Relaxed structures: Pmc21 InGaN2(100) [wurtzite (11-20)] on Fm-3m CaS(100)

1 cell of InGaN2(100) on 2 of CaS(100), with [010] along [001]; the film is strained by +4.3% and −2.8% in the plane and +0.0% along its normal. The learned potential PET-MAD placed the film on the substrate, for up to three pairs of terminations. DFT then relaxed up to 6 Å on each side of the interface, with the rest of the substrate held and the rest of the film rigid, and the same atoms of each slab alone.

The strained slab of Pmc21 InGaN2(100) [wurtzite (11-20)] alone (14 Ga, 14 In and 28 N atoms), relaxed in r2SCAN+rVV10:
56
Lattice="4.0193 4.0193 0 -4.0193 4.0193 0 0 0 35.84" pbc="T T F"
N 3.568 3.955 7.084
N 0.066 4.473 7.085
In 1.984 5.284 7.168
In -1.263 6.056 7.168
N 1.234 1.945 8.669
N -1.943 2.787 8.669
Ga -0.102 3.418 8.691
Ga -3.416 4.123 8.691
N 3.583 3.948 10.391
N 0.073 4.456 10.393
In 1.978 5.463 10.378
In -1.441 6.06 10.377
N 1.243 1.943 12.043
N -1.944 2.778 12.044
Ga -0.098 3.405 12.044
Ga -3.41 4.123 12.043
N 3.578 3.945 13.713
N 0.072 4.455 13.714
In 1.973 5.463 13.715
In -1.439 6.059 13.713
N 1.243 1.943 15.384
N -1.944 2.778 15.385
Ga -0.098 3.405 15.385
Ga -3.41 4.123 15.384
N 3.578 3.945 17.054
N 0.072 4.455 17.055
In 1.973 5.463 17.056
In -1.439 6.059 17.054
N 1.243 1.943 18.725
N -1.944 2.778 18.726
Ga -0.098 3.405 18.726
Ga -3.41 4.123 18.725
N 3.578 3.945 20.395
N 0.072 4.455 20.396
In 1.973 5.463 20.397
In -1.439 6.059 20.395
N 1.243 1.943 22.066
N -1.944 2.778 22.067
Ga -0.098 3.405 22.067
Ga -3.41 4.123 22.066
N 3.578 3.945 23.736
N 0.072 4.455 23.737
In 1.973 5.463 23.738
In -1.439 6.059 23.736
N 1.258 1.951 25.419
N -1.953 2.76 25.421
Ga -0.108 3.394 25.374
Ga -3.395 4.127 25.371
N 3.566 3.968 27.044
N 0.051 4.474 27.043
In 1.931 5.453 27.148
In -1.434 6.108 27.146
Ga -0.194 3.186 28.463
Ga -3.184 4.214 28.462
N 1.182 1.992 28.765
N -1.992 2.835 28.767

The interface (14 Ca, 14 Ga, 14 In, 28 N and 14 S atoms), relaxed in r2SCAN+rVV10:
84
Lattice="4.0193 4.0193 0 -4.0193 4.0193 0 0 0 56" pbc="T T F"
S -2.006 2.008 7.528
S -2.006 6.027 7.528
Ca -4.016 4.017 7.61
Ca 0.003 4.017 7.61
Ca -2.007 2.009 10.368
S -4.019 4.019 10.403
S 0 4.019 10.403
Ca -2.007 6.028 10.368
Ca 0 0 13.226
S -2.01 2.01 13.226
S 2.01 2.01 13.226
Ca 0 4.019 13.226
S 0 0 16.068
Ca -2.01 2.01 16.068
Ca 2.01 2.01 16.068
S 0 4.019 16.068
Ca 0 0 18.91
S -2.01 2.01 18.91
S 2.01 2.01 18.91
Ca 0 4.019 18.91
Ca -2.004 2.014 21.745
S 0.007 4.028 21.742
S 4.011 4.014 21.742
Ca -2.013 6.025 21.745
S 1.938 1.982 24.621
S -1.98 2.084 24.621
Ca -0.011 4.047 24.602
Ca 3.993 4.032 24.602
N 3.342 3.896 26.816
N 0.126 4.7 26.815
Ga 1.959 5.213 26.955
Ga -1.191 6.082 26.955
In 0.047 3.339 28.434
In -3.337 3.975 28.434
N 1.658 1.855 28.491
N -1.852 2.364 28.491
N 3.362 3.861 30.128
N 0.16 4.681 30.127
Ga 2.004 5.307 30.151
Ga -1.287 6.039 30.152
N 1.67 1.839 31.8
N -1.836 2.348 31.801
In 0.064 3.357 31.802
In -3.347 3.953 31.8
N 3.354 3.857 33.471
N 0.167 4.691 33.472
Ga 2.013 5.319 33.472
Ga -1.299 6.036 33.471
N 1.67 1.839 35.141
N -1.836 2.348 35.142
In 0.064 3.357 35.143
In -3.347 3.953 35.141
N 3.354 3.857 36.812
N 0.167 4.691 36.813
Ga 2.013 5.319 36.813
Ga -1.299 6.036 36.812
N 1.67 1.839 38.482
N -1.836 2.348 38.483
In 0.064 3.357 38.484
In -3.347 3.953 38.482
N 3.354 3.857 40.153
N 0.167 4.691 40.154
Ga 2.013 5.319 40.154
Ga -1.299 6.036 40.153
N 1.67 1.839 41.823
N -1.836 2.348 41.824
In 0.064 3.357 41.825
In -3.347 3.953 41.823
N 3.354 3.857 43.494
N 0.167 4.691 43.495
Ga 2.013 5.319 43.495
Ga -1.299 6.036 43.494
N 1.679 1.841 45.154
N -1.835 2.344 45.154
In 0.07 3.354 45.154
In -3.346 3.955 45.152
N 3.351 3.86 46.866
N 0.166 4.694 46.867
Ga 2.006 5.327 46.855
Ga -1.3 6.04 46.852
In -3.154 3.961 48.349
In 0.066 3.16 48.352
N 1.664 1.861 48.461
N -1.853 2.361 48.465

The strained slab of Pmc21 InGaN2(100) [wurtzite (11-20)] alone (14 Ga, 14 In and 28 N atoms), relaxed in r2SCAN+rVV10:
56
Lattice="4.0193 4.0193 0 -4.0193 4.0193 0 0 0 35.84" pbc="T T F"
N 3.305 3.89 7.077
N 0.133 4.737 7.077
Ga 1.93 5.084 7.382
Ga -1.062 6.112 7.382
In 0.032 3.338 8.695
In -3.335 3.99 8.695
N 1.656 1.856 8.8
N -1.853 2.366 8.8
N 3.371 3.861 10.422
N 0.161 4.671 10.421
Ga 2.005 5.302 10.465
Ga -1.282 6.038 10.466
N 1.671 1.837 12.102
N -1.835 2.347 12.103
In 0.065 3.355 12.104
In -3.346 3.952 12.102
N 3.355 3.855 13.773
N 0.168 4.69 13.774
Ga 2.014 5.317 13.774
Ga -1.298 6.034 13.774
N 1.671 1.837 15.444
N -1.835 2.347 15.444
In 0.065 3.355 15.445
In -3.346 3.952 15.444
N 3.355 3.855 17.114
N 0.168 4.69 17.116
Ga 2.014 5.317 17.115
Ga -1.298 6.034 17.114
N 1.671 1.837 18.784
N -1.835 2.347 18.785
In 0.065 3.355 18.786
In -3.346 3.952 18.785
N 3.355 3.855 20.455
N 0.168 4.69 20.456
Ga 2.014 5.317 20.456
Ga -1.298 6.034 20.456
N 1.671 1.837 22.125
N -1.835 2.347 22.126
In 0.065 3.355 22.127
In -3.346 3.952 22.125
N 3.355 3.855 23.796
N 0.168 4.69 23.797
Ga 2.014 5.317 23.797
Ga -1.298 6.034 23.796
N 1.681 1.84 25.456
N -1.834 2.342 25.456
In 0.071 3.353 25.456
In -3.345 3.954 25.454
N 3.352 3.858 27.168
N 0.167 4.692 27.169
Ga 2.007 5.325 27.157
Ga -1.299 6.038 27.154
In 0.067 3.159 28.654
In -3.153 3.959 28.651
N 1.666 1.859 28.764
N -1.852 2.359 28.767
